Relaxed structures from a DFT study of the reaction Cu(dmap)2* → Cu(CH3N(CH3)CH2C(CH3)O)(dmap)* + H* on Al-terminated θ-CuAl2(001) precovered with 3.8 CH3 per nm²

They can include metastable forms and reference structures, such as a clean host or a free molecule. Learned potentials proposed many of the starting structures, and made any amorphous part.

A slab (Al80C7Cu30H21), relaxed in rev-vdW-DF2 with the first 60 atoms held:
138
Lattice="13.5152 0 0 0 13.5152 0 0 0 25" pbc="T T F"
Al 2.275 0.068 6
Al 5.474 0.428 6
Al 13.447 2.275 6
Al 3.131 2.635 6
Al 7.681 2.771 6
Al 10.88 3.131 6
Al 5.338 4.978 6
Al 8.537 5.338 6
Al 13.087 5.474 6
Al 2.771 5.834 6
Al 10.744 7.681 6
Al 0.428 8.041 6
Al 4.978 8.177 6
Al 8.177 8.537 6
Al 2.635 10.384 6
Al 5.834 10.744 6
Al 10.384 10.88 6
Al 0.068 11.24 6
Al 8.041 13.087 6
Al 11.24 13.447 6
Cu 0 0 7.218
Cu 9.461 1.352 7.218
Cu 5.406 2.703 7.218
Cu 1.352 4.055 7.218
Cu 10.812 5.406 7.218
Cu 6.758 6.758 7.218
Cu 2.703 8.109 7.218
Cu 12.164 9.461 7.218
Cu 8.109 10.812 7.218
Cu 4.055 12.164 7.218
Al 3.987 0.924 8.435
Al 7.186 1.284 8.435
Al 11.736 1.419 8.435
Al 1.419 1.779 8.435
Al 9.393 3.627 8.435
Al 12.591 3.987 8.435
Al 3.627 4.122 8.435
Al 6.826 4.482 8.435
Al 1.284 6.33 8.435
Al 4.482 6.69 8.435
Al 9.033 6.826 8.435
Al 12.232 7.186 8.435
Al 6.69 9.033 8.435
Al 9.889 9.393 8.435
Al 0.924 9.529 8.435
Al 4.122 9.889 8.435
Al 12.096 11.736 8.435
Al 1.779 12.096 8.435
Al 6.33 12.232 8.435
Al 9.529 12.591 8.435
Cu 0 0 9.653
Cu 9.461 1.352 9.653
Cu 5.406 2.703 9.653
Cu 1.352 4.055 9.653
Cu 10.812 5.406 9.653
Cu 6.758 6.758 9.653
Cu 2.703 8.109 9.653
Cu 12.164 9.461 9.653
Cu 8.109 10.812 9.653
Cu 4.055 12.164 9.653
Al 10.897 3.093 10.743
Al 2.897 5.778 10.708
Al 5.447 0.466 10.829
Al 13.479 2.238 10.82
Al 8.506 5.281 10.78
Al 13.087 5.439 10.836
Al 10.685 7.706 10.771
Al 0.416 8.008 10.806
Al 4.991 8.213 10.797
Al 8.164 8.538 10.837
Al 2.571 10.431 10.76
Al 5.829 10.764 10.826
Al 10.418 10.936 10.777
Al 8.014 13.123 10.77
Al 2.274 0.118 10.86
Al 3.134 2.591 10.881
Al 7.659 2.723 10.882
Al 5.454 4.926 10.943
Al 13.501 11.293 10.919
Al 11.26 13.489 10.878
Cu 9.46 1.348 12.129
Cu 1.312 3.985 12.128
Cu 10.803 5.412 12.11
Cu 6.759 6.758 12.139
Cu 2.692 8.114 12.095
Cu 12.177 9.46 12.126
Cu 8.116 10.803 12.115
Cu 4.085 12.231 12.119
Cu 13.472 0.007 12.214
Cu 5.439 2.7 12.219
Al 12.356 3.7 12.925
Al 9.199 3.72 12.98
Al 3.594 4.206 13.049
Al 1.329 6.279 12.953
Al 4.441 6.68 13.043
Al 12.279 7.159 12.961
Al 0.995 9.641 12.989
Al 6.514 12.441 12.966
Al 9.716 12.488 12.979
Al 9.037 6.861 13.084
Al 6.586 9.076 13.084
Al 9.904 9.366 13.084
Al 4.1 9.931 13.074
Al 1.826 12.092 13.07
Al 4.591 0.753 13.505
Al 0.8 1.943 13.51
Al 12.28 11.597 13.547
Al 11.523 1.112 13.59
Al 7.381 1.549 13.569
Al 6.643 4.618 13.565
C 13.498 6.67 14.68
H 13.236 5.68 15.084
H 0.965 6.969 15.106
H 12.833 7.414 15.172
C 4.199 0.673 15.453
C 1.176 2.067 15.461
C 6.317 4.876 15.526
C 12.599 11.324 15.51
C 11.283 1.033 15.576
C 7.633 1.635 15.554
H 3.23 0.204 15.67
H 2.14 2.552 15.669
H 12.922 10.293 15.726
H 6.036 5.917 15.751
H 4.985 0.05 15.908
H 10.457 0.373 15.88
H 7.85 0.617 15.918
H 4.224 1.659 15.94
H 11.054 2.05 15.937
H 8.468 2.286 15.85
H 0.38 2.688 15.9
H 5.521 4.219 15.909
H 13.368 12.006 15.906
H 1.162 1.092 15.971
H 12.197 0.694 16.083
H 6.724 1.988 16.063
H 7.24 4.644 16.082
H 11.666 11.512 16.064
